Relaxed structures from a DFT study of N on O's site in amorphous Ga-Zn oxide (Ga:Zn = 5:1)

They can include metastable forms and reference structures, such as a clean host or a free molecule. Learned potentials proposed many of the starting structures, and made any amorphous part.

A periodic cell (Ga60NO101Zn12, charge +1), relaxed in r2SCAN:
174
Lattice="12.8299 0 0 0 12.8299 0 0 0 12.8299" pbc="T T T"
Ga 5.586 3.64 0.129
Ga 1.197 7.623 0.131
O 9.557 8.508 0.085
O 10.104 4.721 0.173
O 12.23 6.636 0.223
O 0.137 4.018 0.433
Ga 5.569 6.934 0.395
Ga 11.253 8.204 0.549
O 3.032 3.274 0.616
O 0.131 11.68 0.632
O 3.766 0.688 0.673
Ga 0.306 2.22 0.801
O 4.855 5.225 0.772
O 11.466 1.494 0.934
O 4.163 7.954 0.938
Ga 8.625 4.062 1.039
Ga 3.031 5.087 1.032
Ga 3.806 11.783 1.026
Ga 7.209 1.264 1.137
O 5.57 11.138 1.166
Ga 8.851 11.383 1.214
O 8.856 2.223 1.336
Ga 11.655 5.045 1.274
Ga 11.491 12.515 1.294
O 5.898 2.494 1.518
Ga 8.433 8.249 1.48
O 2.845 10.292 1.486
O 6.884 7.219 1.622
Ga 3.197 1.884 1.843
Zn 0.886 10.07 1.773
O 1.527 8.012 1.973
O 7.632 12.589 2.079
O 8.027 9.939 2.162
O 1.378 1.676 2.268
O 11.361 8.718 2.361
O 10.369 11.493 2.388
O 7.904 4.495 2.62
O 9.166 6.926 2.606
Zn 3.558 8.731 2.61
Zn 10.322 2.043 2.681
O 10.983 3.851 2.691
O 2.335 5.282 2.704
Ga 6.586 11.001 2.803
O 12.153 6.051 2.87
Ga 1.085 6.617 3.083
Zn 6.331 3.442 3.24
Ga 7.383 6.188 3.174
O 11.926 0.78 3.432
O 3.83 2.512 3.425
O 0.017 10.58 3.446
Ga 10.693 7.404 3.481
O 4.399 12.456 3.525
Ga 11.017 10.244 3.616
O 5.351 9.793 3.684
O 5.867 5.162 3.932
Ga 0.778 1.238 4.005
Zn 2.665 3.933 4.007
O 2.74 9.819 4.239
O 9.445 1.136 4.338
O 6.397 1.793 4.26
Ga 11.383 4.633 4.293
Ga 4.655 1.192 4.435
O 4.164 7.406 4.42
O 7.165 11.68 4.522
Ga 7.734 0.611 4.628
O 1.044 3.092 4.619
O 7.261 7.404 4.602
O 10.062 8.923 4.569
Ga 4.183 10.979 4.573
Ga 1.183 10.819 4.783
Ga 10.979 0.335 4.931
O 1.345 6.927 4.851
O 1.655 12.63 4.863
O 10.759 6.27 4.962
Ga 5.705 8.483 5.033
Ga 4.71 5.779 5.149
N 0.175 4.085 5.328
O 11.041 11.405 5.38
Ga 2.639 8.262 5.525
Ga 8.544 8.462 5.547
O 10.345 3.691 5.702
O 3.461 4.506 5.701
O 7.013 9.389 6.033
O 12.291 1.188 6.098
O 3.851 1.498 6.11
O 1.197 9.56 6.145
O 4.251 11.471 6.342
Ga 11.912 2.986 6.441
Ga 7.178 11.3 6.402
O 7.357 0.386 6.519
Ga 1.193 5.77 6.458
O 4.347 8.843 6.453
Zn 2.775 12.754 6.601
Ga 10.872 6.784 6.688
Ga 4.107 3.167 6.819
O 5.373 6.161 6.91
O 6.006 3.291 6.987
O 2.524 7.044 7.006
O 9.425 7.829 7.067
O 8.823 10.629 7.106
O 12.628 7.093 7.199
Ga 10.549 11.134 7.168
Ga 9.622 4.016 7.443
O 8.259 5.358 7.542
Ga 0.262 8.85 7.525
Ga 7.077 1.835 7.576
Ga 6.531 4.963 7.709
O 1.251 12.114 7.689
Ga 12.623 0.422 7.835
Ga 4.657 10.201 7.825
O 1.163 4.557 7.945
Ga 4.155 7.242 7.893
O 8.678 2.531 8.025
O 10.666 5.524 8.035
O 11.561 9.815 8.021
O 11.241 2.892 8.136
O 6.405 10.807 8.11
O 10.926 12.669 8.123
Ga 7.847 9.631 8.45
O 3.747 3.441 8.604
Ga 9.063 6.711 8.797
O 7.533 7.881 9.014
O 4.604 8.669 8.991
O 1.331 9.142 8.99
Ga 1.743 10.908 9.034
O 3.555 11.262 9.033
Zn 9.927 1.442 9.148
O 0.381 1.456 9.248
O 6.222 1.562 9.246
Zn 12.773 3.38 9.252
Ga 2.454 4.848 9.25
O 3.591 6.264 9.409
Zn 12.078 6.262 9.363
O 6.297 4.566 9.531
O 10.633 7.555 9.65
Ga 5.206 3.074 9.686
Ga 10.706 9.339 9.664
O 9.026 10.083 9.784
Zn 2.32 7.689 10.041
O 8.808 0.025 10.087
O 0.969 6.273 10.198
O 8.968 5.435 10.332
Zn 5.972 8.12 10.262
O 3.108 0.921 10.496
Ga 1.247 0.633 10.617
Ga 7.12 0.555 10.568
O 11.961 4.579 10.61
O 0.962 11.632 10.584
Ga 4.062 12.159 10.593
O 1.915 3.782 10.72
O 10.018 2.505 10.866
O 5.868 12.074 10.915
Ga 7.267 5.286 10.973
O 11.168 10.595 10.958
Ga 9.396 11.403 11.125
Ga 10.228 4.287 11.159
O 4.731 2.992 11.444
O 6.253 6.681 11.53
Ga 2.91 2.464 11.722
Ga 0.713 4.998 11.655
O 2.277 8.569 11.737
O 5.49 9.236 11.802
Ga 12.746 10.767 11.881
O 3.574 11.166 12.044
O 7.468 1.278 12.176
O 1.221 1.584 12.165
Ga 6.248 10.816 12.278
Zn 9.612 1.449 12.384
O 8.052 10.921 12.365
O 7.31 4.21 12.483
Ga 3.717 9.331 12.538
O 2.007 5.959 12.661
O 12.779 9.14 12.775
O 10.043 12.349 12.79

A periodic cell (Ga60NO101Zn12, charge +1), relaxed in HSE06:
174
Lattice="12.8299 0 0 0 12.8299 0 0 0 12.8299" pbc="T T T"
Ga 5.583 3.636 0.129
Ga 1.198 7.613 0.136
O 9.563 8.494 0.105
O 10.102 4.718 0.177
O 12.229 6.633 0.231
O 0.125 4.007 0.426
Ga 5.572 6.921 0.402
O 3.032 3.263 0.611
Ga 11.259 8.197 0.558
O 0.117 11.666 0.608
O 3.757 0.673 0.695
Ga 0.298 2.213 0.796
O 4.843 5.22 0.76
O 11.47 1.473 0.937
O 4.188 7.969 0.933
Ga 8.621 4.061 1.038
Ga 3.023 5.071 1.032
Ga 3.808 11.77 1.021
Ga 7.215 1.269 1.14
O 5.569 11.134 1.166
Ga 8.841 11.379 1.208
Ga 11.472 12.494 1.247
O 8.859 2.226 1.335
Ga 11.656 5.04 1.276
O 5.914 2.503 1.518
Ga 8.434 8.248 1.49
O 2.838 10.292 1.483
O 6.895 7.205 1.617
Ga 3.175 1.875 1.841
Zn 0.881 10.068 1.766
O 1.533 7.998 1.972
O 7.626 12.583 2.06
O 8.02 9.941 2.157
O 1.362 1.68 2.267
O 11.37 8.715 2.366
O 10.373 11.486 2.365
O 7.917 4.505 2.618
O 9.164 6.941 2.627
Zn 3.556 8.741 2.599
Zn 10.332 2.044 2.685
O 10.988 3.857 2.695
O 2.334 5.269 2.702
Ga 6.587 11.007 2.805
O 12.16 6.049 2.867
Ga 1.091 6.606 3.083
Zn 6.356 3.446 3.245
Ga 7.387 6.191 3.178
O 3.812 2.495 3.418
O 0.016 10.583 3.443
O 11.913 0.819 3.462
Ga 10.699 7.407 3.484
O 4.398 12.454 3.548
Ga 11.019 10.249 3.607
O 5.356 9.802 3.691
O 5.883 5.165 3.938
Ga 0.772 1.247 4.004
Zn 2.668 3.928 4.018
O 2.746 9.822 4.242
O 6.393 1.799 4.269
Ga 11.397 4.636 4.293
O 9.435 1.135 4.355
Ga 4.653 1.198 4.432
O 4.176 7.404 4.428
O 7.159 11.699 4.523
O 1.041 3.094 4.637
O 7.258 7.406 4.604
O 10.062 8.931 4.559
Ga 4.188 10.976 4.585
Ga 7.728 0.624 4.652
O 1.359 6.918 4.848
Ga 1.187 10.818 4.772
Ga 10.974 0.348 4.946
O 1.637 12.634 4.863
O 10.791 6.278 4.961
Ga 5.709 8.49 5.032
Ga 4.728 5.782 5.154
N 0.182 4.07 5.322
O 11.029 11.417 5.374
Ga 2.65 8.261 5.518
Ga 8.547 8.459 5.534
O 10.351 3.707 5.707
O 3.497 4.496 5.693
O 7.029 9.399 6.015
O 12.279 1.193 6.12
O 3.857 1.505 6.108
O 1.194 9.56 6.13
Ga 11.911 2.992 6.441
O 4.356 8.846 6.443
Ga 7.188 11.3 6.396
O 4.231 11.462 6.351
O 7.348 0.388 6.529
Ga 1.183 5.79 6.463
Zn 2.77 12.761 6.59
Ga 10.872 6.785 6.687
Ga 4.12 3.165 6.822
O 5.376 6.156 6.918
O 6.013 3.29 7.01
O 2.53 7.051 6.995
O 9.421 7.822 7.049
O 8.826 10.637 7.107
O 12.627 7.104 7.188
Ga 10.551 11.137 7.16
Ga 9.627 4.02 7.443
Ga 0.263 8.859 7.511
Ga 7.083 1.836 7.589
O 8.26 5.353 7.56
Ga 6.534 4.964 7.72
O 1.254 12.126 7.701
Ga 12.62 0.424 7.845
Ga 4.66 10.196 7.821
O 1.163 4.572 7.941
Ga 4.154 7.239 7.888
O 8.688 2.529 8.014
O 10.662 5.532 8.033
O 11.558 9.813 8.009
O 11.247 2.908 8.133
O 6.408 10.797 8.092
O 10.93 12.662 8.124
Ga 7.852 9.633 8.438
O 3.755 3.444 8.604
Ga 9.063 6.712 8.796
O 7.547 7.891 9.014
O 4.619 8.66 8.972
O 1.328 9.152 8.975
Ga 1.747 10.913 9.031
O 3.559 11.249 9.043
Zn 9.925 1.445 9.151
Ga 2.453 4.843 9.243
O 0.367 1.447 9.265
O 6.234 1.576 9.259
Zn 12.772 3.376 9.261
O 3.569 6.269 9.396
Zn 12.06 6.261 9.379
O 6.297 4.574 9.541
O 10.623 7.565 9.636
Ga 10.7 9.345 9.648
Ga 5.21 3.083 9.691
O 9.028 10.091 9.771
Zn 2.293 7.685 10.038
O 8.802 0.029 10.1
O 0.952 6.271 10.209
O 8.968 5.44 10.341
Zn 5.98 8.122 10.26
O 3.101 0.91 10.508
Ga 1.243 0.625 10.624
Ga 7.115 0.557 10.577
O 11.955 4.577 10.616
O 0.963 11.625 10.583
Ga 4.059 12.151 10.597
O 1.911 3.783 10.713
O 10.017 2.511 10.869
O 5.862 12.084 10.925
Ga 7.27 5.293 10.98
O 11.164 10.584 10.95
Ga 9.389 11.396 11.117
Ga 10.225 4.289 11.165
O 4.726 2.994 11.443
O 6.256 6.684 11.538
Ga 2.904 2.466 11.715
Ga 0.709 4.995 11.654
O 2.284 8.549 11.745
O 5.487 9.252 11.781
Ga 12.744 10.746 11.866
O 3.578 11.157 12.045
O 7.463 1.281 12.181
O 1.22 1.584 12.164
Ga 6.246 10.818 12.279
Zn 9.596 1.449 12.377
O 8.05 10.914 12.359
O 7.304 4.215 12.487
Ga 3.725 9.322 12.525
O 1.994 5.945 12.672
O 12.781 9.129 12.77
O 10.029 12.344 12.774

A periodic cell (Ga60NO101Zn12, net moment 1 μB), relaxed in r2SCAN:
174
Lattice="12.8299 0 0 0 12.8299 0 0 0 12.8299" pbc="T T T"
Ga 1.156 7.593 0.037
O 9.518 8.519 0.024
Ga 5.514 3.673 0.137
O 10.102 4.678 0.128
O 12.166 6.649 0.25
O 0.126 4.035 0.394
Ga 5.537 6.926 0.392
Ga 11.213 8.229 0.517
O 3.105 3.282 0.598
O 3.79 0.684 0.675
O 0.076 11.674 0.668
Ga 0.268 2.236 0.763
O 4.808 5.248 0.835
O 11.427 1.52 0.93
O 4.19 8.012 0.938
Ga 8.588 4.071 0.97
Ga 3.782 11.779 1.037
Ga 7.188 1.275 1.109
Ga 2.975 5.062 1.148
Ga 11.648 5.073 1.249
O 5.541 11.114 1.155
Ga 8.836 11.403 1.223
O 8.832 2.241 1.3
Ga 8.404 8.266 1.43
Ga 11.508 12.554 1.447
O 5.887 2.514 1.504
O 2.787 10.321 1.5
O 6.875 7.205 1.592
Ga 3.194 1.89 1.826
Zn 0.83 10.021 1.751
O 1.515 7.976 1.912
O 7.995 9.941 2.138
O 7.593 12.607 2.075
O 1.366 1.659 2.184
O 11.283 8.767 2.313
O 10.309 11.492 2.426
O 9.156 6.933 2.529
O 7.949 4.489 2.593
Zn 3.488 8.736 2.577
Zn 10.268 2.148 2.664
O 11.094 3.874 2.674
O 2.21 5.167 2.816
Ga 6.552 10.997 2.793
O 12.107 6.138 2.894
Ga 7.405 6.182 3.142
Ga 1.072 6.65 3.113
Zn 6.366 3.437 3.222
O 11.996 0.547 3.314
O 3.754 2.494 3.44
Ga 10.651 7.438 3.441
O 12.818 10.483 3.469
O 4.468 12.417 3.492
Ga 10.971 10.246 3.632
O 5.359 9.783 3.696
Ga 0.86 1.025 3.896
O 5.918 5.143 3.925
O 9.46 1.12 4.205
O 6.409 1.774 4.212
Zn 2.355 3.747 4.176
O 2.764 9.762 4.216
Ga 11.368 4.769 4.266
Ga 4.657 1.18 4.382
O 4.2 7.362 4.414
Ga 7.751 0.583 4.549
O 7.192 11.652 4.508
O 7.281 7.385 4.577
O 10.042 8.914 4.561
Ga 4.171 10.968 4.565
Ga 10.971 0.293 4.833
O 1.334 7.142 4.828
Ga 1.193 10.723 4.76
O 1.768 12.475 4.778
O 1.047 2.548 4.893
O 10.518 6.303 4.941
Ga 5.728 8.457 5.013
Ga 4.698 5.715 5.106
O 10.937 11.38 5.365
O 10.529 3.545 5.495
N 0.036 4.733 5.527
Ga 2.7 8.271 5.516
Ga 8.554 8.407 5.545
O 3.512 4.403 5.658
O 12.202 1.021 6.03
O 7.044 9.361 6.033
O 3.942 1.42 6.103
Ga 12.324 2.949 6.068
O 1.284 9.641 6.232
O 4.206 11.434 6.338
O 4.394 8.814 6.44
Ga 7.209 11.285 6.387
O 7.445 0.381 6.469
Ga 1.11 5.962 6.546
Zn 2.738 12.745 6.577
Ga 10.879 6.776 6.656
Ga 4.226 3.1 6.753
O 5.384 6.096 6.893
O 6.117 3.256 6.95
O 2.555 7.066 6.999
O 9.428 7.813 7.08
O 12.591 7.224 7.221
O 8.817 10.637 7.155
Ga 10.527 11.191 7.182
Ga 9.911 3.888 7.277
Ga 7.228 1.835 7.536
O 8.385 5.256 7.469
Ga 0.24 8.964 7.542
Ga 6.639 4.948 7.634
O 1.219 12.22 7.722
Ga 12.552 0.558 7.826
O 11.547 2.852 7.8
Ga 4.64 10.198 7.811
O 8.87 2.485 7.946
Ga 4.197 7.22 7.877
O 10.768 5.47 7.972
O 11.517 9.858 8.035
O 1.214 4.715 8.061
O 6.393 10.793 8.083
O 10.919 12.669 8.215
Ga 7.823 9.587 8.435
O 3.853 3.371 8.555
Ga 9.059 6.638 8.734
O 7.502 7.813 8.967
O 4.598 8.66 8.974
O 1.303 9.202 9.015
Ga 1.707 10.975 9.028
O 3.537 11.264 9.033
Zn 12.806 3.463 9.108
Zn 9.921 1.343 9.176
O 6.352 1.577 9.21
Ga 2.647 4.728 9.188
O 0.363 1.516 9.277
O 3.566 6.274 9.406
Zn 12.058 6.288 9.411
O 6.341 4.587 9.473
O 10.57 7.53 9.611
Ga 5.318 3.058 9.664
Ga 10.649 9.314 9.651
O 8.958 10.02 9.823
Zn 2.271 7.689 10.006
O 8.795 12.79 10.093
Zn 5.968 8.105 10.242
O 8.976 5.401 10.312
O 3.102 0.93 10.493
O 0.774 6.535 10.489
Ga 7.128 0.526 10.569
Ga 1.228 0.663 10.608
O 11.985 4.538 10.554
O 0.935 11.664 10.611
Ga 4.036 12.158 10.592
O 2 3.85 10.71
O 10.037 2.456 10.83
Ga 7.269 5.3 10.949
O 11.133 10.567 10.95
O 5.843 12.086 10.908
Ga 10.254 4.246 11.114
Ga 9.379 11.359 11.153
O 4.757 3.006 11.4
O 6.21 6.662 11.518
Ga 0.741 5.007 11.627
Ga 2.928 2.484 11.697
O 2.298 8.556 11.722
O 5.485 9.245 11.753
Ga 12.693 10.799 11.896
O 3.566 11.168 12.047
O 1.229 1.636 12.143
O 7.474 1.286 12.155
Ga 6.221 10.819 12.269
Zn 9.658 1.421 12.393
O 8.018 10.942 12.379
O 7.25 4.231 12.466
Ga 3.718 9.333 12.508
O 2.006 5.928 12.733
O 12.76 9.141 12.742
O 10.046 12.33 12.818

A periodic cell (Ga60NO101Zn12, net moment 1 μB), relaxed in HSE06:
174
Lattice="12.8299 0 0 0 12.8299 0 0 0 12.8299" pbc="T T T"
Ga 1.156 7.588 0.047
O 9.524 8.506 0.043
Ga 5.511 3.671 0.138
O 10.1 4.677 0.131
O 12.166 6.65 0.264
O 0.115 4.029 0.388
Ga 5.539 6.915 0.401
Ga 11.218 8.228 0.529
O 3.102 3.268 0.595
O 3.787 0.665 0.689
O 0.055 11.675 0.654
Ga 0.261 2.231 0.754
O 4.791 5.245 0.823
O 11.426 1.513 0.931
O 4.215 8.037 0.923
Ga 8.584 4.072 0.969
Ga 3.781 11.761 1.029
Ga 7.193 1.28 1.11
Ga 2.964 5.044 1.144
O 5.537 11.106 1.154
Ga 8.829 11.402 1.222
O 8.831 2.247 1.302
Ga 11.648 5.07 1.251
Ga 8.402 8.267 1.44
Ga 11.494 12.55 1.439
O 5.9 2.521 1.502
O 2.762 10.339 1.513
O 6.88 7.196 1.592
Zn 0.815 10.037 1.743
Ga 3.175 1.873 1.819
O 1.523 7.96 1.915
O 7.986 9.944 2.131
O 7.584 12.602 2.057
O 1.353 1.647 2.172
O 11.289 8.764 2.32
O 10.308 11.483 2.418
O 9.15 6.947 2.545
Zn 3.457 8.75 2.547
O 7.955 4.501 2.589
Zn 10.269 2.153 2.667
O 11.091 3.884 2.679
O 2.205 5.153 2.809
Ga 6.552 11.005 2.797
O 12.11 6.138 2.898
Ga 7.405 6.186 3.147
Ga 1.075 6.636 3.115
Zn 6.387 3.439 3.225
O 11.986 0.547 3.313
O 3.741 2.465 3.429
Ga 10.651 7.441 3.444
O 12.816 10.483 3.472
O 4.479 12.41 3.516
Ga 10.972 10.248 3.632
O 5.373 9.791 3.708
Ga 0.849 1.026 3.888
O 5.932 5.143 3.934
O 9.458 1.119 4.215
O 6.409 1.779 4.221
Zn 2.373 3.732 4.177
O 2.774 9.758 4.219
Ga 11.364 4.776 4.268
Ga 4.661 1.178 4.381
O 4.216 7.354 4.429
O 7.195 11.671 4.511
Ga 7.752 0.598 4.575
O 7.279 7.383 4.585
O 10.04 8.918 4.555
Ga 4.181 10.959 4.575
Ga 1.203 10.719 4.747
Ga 10.971 0.295 4.834
O 1.354 7.128 4.824
O 1.752 12.476 4.772
O 1.017 2.56 4.863
O 10.53 6.312 4.942
Ga 5.734 8.461 5.014
Ga 4.715 5.713 5.115
O 10.927 11.387 5.364
O 10.53 3.554 5.497
N 0.03 4.743 5.537
Ga 2.714 8.264 5.506
Ga 8.557 8.402 5.538
O 3.539 4.389 5.651
O 12.199 1.024 6.033
O 7.06 9.368 6.022
O 3.944 1.426 6.099
Ga 12.318 2.951 6.058
O 1.277 9.635 6.213
O 4.191 11.424 6.345
O 4.402 8.816 6.434
Ga 7.221 11.284 6.381
O 7.442 0.386 6.481
Ga 1.108 5.976 6.55
Zn 2.735 12.745 6.563
Ga 10.88 6.779 6.659
Ga 4.239 3.095 6.76
O 5.384 6.087 6.906
O 6.124 3.253 6.972
O 2.561 7.07 6.991
O 9.426 7.809 7.07
O 12.589 7.235 7.209
O 8.821 10.647 7.159
Ga 10.53 11.195 7.178
Ga 9.919 3.888 7.277
O 8.384 5.254 7.487
Ga 0.241 8.972 7.529
Ga 7.237 1.836 7.551
Ga 6.641 4.946 7.648
O 1.223 12.224 7.73
Ga 12.556 0.555 7.823
O 11.556 2.862 7.79
Ga 4.644 10.194 7.809
O 8.879 2.486 7.945
Ga 4.195 7.219 7.873
O 10.764 5.474 7.968
O 11.516 9.861 8.03
O 1.22 4.721 8.059
O 6.397 10.787 8.067
O 10.925 12.67 8.209
Ga 7.829 9.594 8.427
O 3.863 3.376 8.558
Ga 9.058 6.641 8.732
O 7.516 7.826 8.966
O 4.615 8.653 8.957
O 1.301 9.211 9
Ga 1.711 10.979 9.03
O 3.54 11.253 9.045
Zn 12.81 3.463 9.102
Zn 9.92 1.341 9.183
O 6.363 1.588 9.223
Ga 2.649 4.727 9.183
O 0.362 1.511 9.275
O 3.548 6.28 9.396
Zn 12.036 6.286 9.428
O 6.344 4.59 9.485
O 10.562 7.54 9.598
Ga 10.644 9.322 9.639
Ga 5.323 3.063 9.67
O 8.96 10.03 9.814
Zn 2.243 7.683 10.004
O 8.792 12.793 10.108
Zn 5.982 8.103 10.237
O 8.978 5.406 10.322
O 3.096 0.921 10.504
O 0.756 6.532 10.498
Ga 7.128 0.529 10.579
Ga 1.224 0.662 10.607
O 11.98 4.533 10.554
O 0.931 11.664 10.611
Ga 4.034 12.153 10.597
O 2.001 3.855 10.707
O 10.04 2.46 10.837
O 11.129 10.56 10.947
O 5.837 12.101 10.924
Ga 7.273 5.306 10.958
Ga 10.252 4.245 11.12
Ga 9.377 11.356 11.153
O 4.753 3.008 11.402
O 6.216 6.666 11.528
Ga 0.736 5.003 11.626
Ga 2.923 2.487 11.69
O 2.302 8.536 11.727
O 5.493 9.265 11.723
Ga 12.685 10.795 11.89
O 3.566 11.151 12.046
O 1.224 1.641 12.135
O 7.474 1.29 12.16
Ga 6.224 10.824 12.272
Zn 9.652 1.42 12.394
O 8.019 10.938 12.376
O 7.245 4.237 12.47
Ga 3.737 9.318 12.468
O 1.991 5.917 12.741
O 12.762 9.141 12.747
O 10.038 12.326 12.819

A periodic cell (Ga60NO101Zn12, charge -1), relaxed in r2SCAN:
174
Lattice="12.8299 0 0 0 12.8299 0 0 0 12.8299" pbc="T T T"
O 9.485 8.508 0.018
Ga 5.477 3.684 0.131
O 10.092 4.668 0.13
O 12.137 6.638 0.226
O 0.12 4.039 0.386
Ga 5.535 6.95 0.394
Ga 11.184 8.214 0.505
O 3.133 3.311 0.599
O 3.737 0.72 0.735
O 0.056 11.647 0.667
Ga 0.258 2.252 0.814
O 4.806 5.274 0.827
Ga 8.557 4.082 0.949
O 4.189 8.036 0.94
O 11.418 1.514 0.959
Ga 7.184 1.288 1.115
Ga 3.767 11.812 1.061
Ga 2.973 5.091 1.164
O 5.527 11.139 1.161
Ga 8.821 11.413 1.233
O 8.826 2.257 1.296
Ga 11.645 5.076 1.251
O 5.883 2.526 1.488
Ga 8.396 8.282 1.452
O 2.777 10.339 1.507
Ga 11.521 12.55 1.484
O 6.866 7.219 1.6
Zn 0.814 10 1.745
Ga 3.189 1.963 1.887
O 1.496 7.994 1.864
O 7.972 9.958 2.15
O 7.584 12.621 2.084
O 1.356 1.741 2.251
O 11.223 8.765 2.293
O 10.294 11.493 2.434
O 9.141 6.934 2.538
O 7.932 4.489 2.576
Zn 3.47 8.736 2.574
Zn 10.232 2.231 2.685
O 11.168 3.882 2.689
O 2.228 5.215 2.823
Ga 6.523 11.028 2.816
O 12.113 6.174 2.86
Ga 7.402 6.182 3.144
Ga 1.077 6.681 3.103
Zn 6.318 3.447 3.211
O 12.075 0.455 3.302
Ga 10.652 7.413 3.442
O 3.791 2.552 3.477
O 12.792 10.419 3.476
O 4.53 12.415 3.495
Ga 10.94 10.229 3.632
O 5.351 9.805 3.726
Ga 0.925 0.939 3.928
O 5.936 5.153 3.936
O 9.479 1.127 4.163
O 6.439 1.782 4.197
O 2.765 9.722 4.206
Ga 11.553 4.785 4.292
Ga 4.673 1.205 4.369
Zn 2.093 3.891 4.366
O 4.202 7.351 4.411
Ga 7.773 0.593 4.545
O 7.224 11.659 4.522
O 7.273 7.395 4.577
O 10.035 8.886 4.565
Ga 4.119 10.989 4.567
O 1.857 12.348 4.719
Ga 10.982 0.28 4.79
O 1.252 7.282 4.789
Ga 1.179 10.643 4.754
O 10.57 6.265 4.933
Ga 5.721 8.465 5.022
O 1.341 2.244 5.117
Ga 4.697 5.705 5.107
N 0.353 4.652 5.296
O 10.875 11.369 5.343
O 10.688 3.506 5.462
Ga 2.699 8.245 5.503
Ga 8.55 8.392 5.553
O 3.558 4.383 5.676
O 12.191 0.976 5.971
Ga 12.556 2.942 5.979
O 4.058 1.369 6.135
O 7.051 9.359 6.054
O 1.305 9.667 6.284
O 4.152 11.419 6.346
O 4.384 8.796 6.446
Ga 7.22 11.298 6.394
O 7.494 0.402 6.473
Ga 1.069 5.912 6.492
Zn 2.701 12.796 6.543
Ga 4.268 3.074 6.736
Ga 10.877 6.724 6.655
O 5.396 6.115 6.891
O 2.547 7.003 6.942
O 6.164 3.269 6.965
O 9.436 7.783 7.074
Ga 10.084 3.793 7.221
O 12.583 7.203 7.233
O 8.813 10.651 7.187
Ga 10.527 11.217 7.173
Ga 7.298 1.869 7.534
O 8.404 5.266 7.493
Ga 0.223 8.947 7.538
Ga 6.658 4.978 7.632
O 11.77 2.769 7.715
O 1.195 12.331 7.737
Ga 12.493 0.698 7.823
Ga 4.605 10.207 7.803
O 8.978 2.473 7.928
O 10.831 5.378 7.938
Ga 4.175 7.216 7.855
O 11.499 9.86 8.02
O 1.184 4.732 8.092
O 6.367 10.803 8.076
O 10.903 12.691 8.211
Ga 7.794 9.593 8.434
O 3.866 3.362 8.542
Ga 9.029 6.634 8.727
O 7.473 7.816 8.958
O 4.557 8.662 8.967
O 1.275 9.229 9.014
Ga 1.659 11.019 8.983
O 3.502 11.263 9.037
Zn 9.901 1.289 9.234
O 6.414 1.616 9.212
Zn 0.023 3.436 9.159
Ga 2.653 4.717 9.165
O 0.249 1.485 9.424
O 3.542 6.28 9.393
Zn 12.085 6.265 9.371
O 6.328 4.616 9.475
O 10.569 7.502 9.56
Ga 10.625 9.295 9.624
Ga 5.33 3.07 9.654
O 8.929 9.983 9.84
Zn 2.257 7.712 9.993
O 8.766 12.749 10.096
Zn 5.931 8.12 10.234
O 8.971 5.414 10.327
O 3.067 0.928 10.514
O 0.749 6.572 10.525
Ga 7.117 0.528 10.578
O 11.978 4.537 10.55
O 0.931 11.64 10.627
Ga 4.003 12.156 10.587
Ga 1.197 0.639 10.682
O 1.99 3.845 10.701
O 10.017 2.452 10.843
Ga 7.257 5.321 10.948
O 11.111 10.547 10.931
O 5.815 12.105 10.906
Ga 10.246 4.248 11.113
Ga 9.361 11.329 11.165
O 4.748 2.999 11.386
O 6.209 6.691 11.519
Ga 0.736 5.01 11.627
Ga 2.916 2.481 11.715
O 2.293 8.572 11.714
O 5.455 9.27 11.743
Ga 12.668 10.78 11.886
O 3.558 11.198 12.07
O 7.48 1.273 12.165
O 1.234 1.634 12.206
Ga 6.193 10.838 12.274
Zn 9.678 1.416 12.422
O 7.222 4.235 12.45
O 7.992 10.943 12.39
Ga 3.692 9.361 12.523
O 2.004 5.93 12.724
O 12.725 9.12 12.713
Ga 1.129 7.588 12.822
O 10.04 12.316 12.817
